Relaxed crystal structures

La4Ge3S12 (R3c), relaxed in r2SCAN+rVV10:
{"group": "R3c", "cell": {"a": 19.47, "c": 8.097}, "sites": [["La", "6a", 0, 0, 0], ["La", "18b", 0.0026, 0.2306, 0.203], ["Ge", "18b", 0.146, 0.4662, 0.3189], ["S", "18b", 0.0628, 0.3928, 0.5149], ["S", "18b", 0.0859, 0.2009, 0.4968], ["S", "18b", 0.1243, 0.0602, 0.7511], ["S", "18b", 0.1554, 0.3787, 0.1624]]}

GeS2 (Ibam), relaxed in r2SCAN+rVV10:
{"group": "Ibam", "cell": {"a": 8.79, "b": 5.998, "c": 5.859}, "sites": [["Ge", "4a", 0, 0, 0.25], ["S", "8j", 0.1283, 0.2075, 0]]}

GeS (Cmcm), relaxed in r2SCAN+rVV10:
{"group": "Cmcm", "cell": {"a": 3.428, "b": 13.491, "c": 4.144}, "sites": [["Ge", "4c", 0, 0.0502, 0.25], ["S", "4c", 0, 0.6571, 0.25]]}

Ge2S3 (Cmcm), relaxed in r2SCAN+rVV10:
{"group": "Cmcm", "cell": {"a": 3.462, "b": 13.381, "c": 10.88}, "sites": [["Ge", "8f", 0, 0.0544, 0.0901], ["S", "4c", 0, 0.9506, 0.25], ["S", "8f", 0, 0.6604, 0.0819]]}

GeS (C2/m), relaxed in r2SCAN+rVV10:
{"group": "C2/m", "cell": {"a": 15.092, "b": 3.42, "c": 7.587, "beta": 104.89}, "sites": [["Ge", "4i", 0.0718, 0, 0.1218], ["Ge", "4i", 0.0721, 0, 0.4535], ["S", "4i", 0.6591, 0, 0.0766], ["S", "4i", 0.6591, 0, 0.5874]]}

GeS2 (Pmc21), relaxed in r2SCAN+rVV10:
{"group": "Pmc2_1", "cell": {"a": 3.467, "b": 6.73, "c": 5.917}, "sites": [["Ge", "2a", 0, 0.1492, 0], ["S", "2a", 0, 0.1611, 0.3772], ["S", "2b", 0.5, 0.3299, 0.8772]]}

GeS2 (Pnma), relaxed in r2SCAN:
{"group": "Pnma", "cell": {"a": 5.909, "b": 3.486, "c": 14.066}, "sites": [["Ge", "4c", 0.359, 0.25, 0.325], ["S", "4c", 0.7375, 0.25, 0.3235], ["S", "4c", 0.2463, 0.75, 0.4136]]}

GeS2 (Pbam), relaxed in r2SCAN:
{"group": "Pbam", "cell": {"a": 5.955, "b": 14.196, "c": 3.481}, "sites": [["Ge", "4g", 0.3478, 0.322, 0], ["S", "4g", 0.7234, 0.3248, 0], ["S", "4h", 0.2313, 0.4087, 0.5]]}

GeS2 (Cmc21), relaxed in r2SCAN:
{"group": "Cmc2_1", "cell": {"a": 3.485, "b": 14.18, "c": 5.909}, "sites": [["Ge", "4a", 0, 0.0743, 0], ["S", "4a", 0, 0.073, 0.3785], ["S", "4a", 0, 0.3377, 0.3879]]}
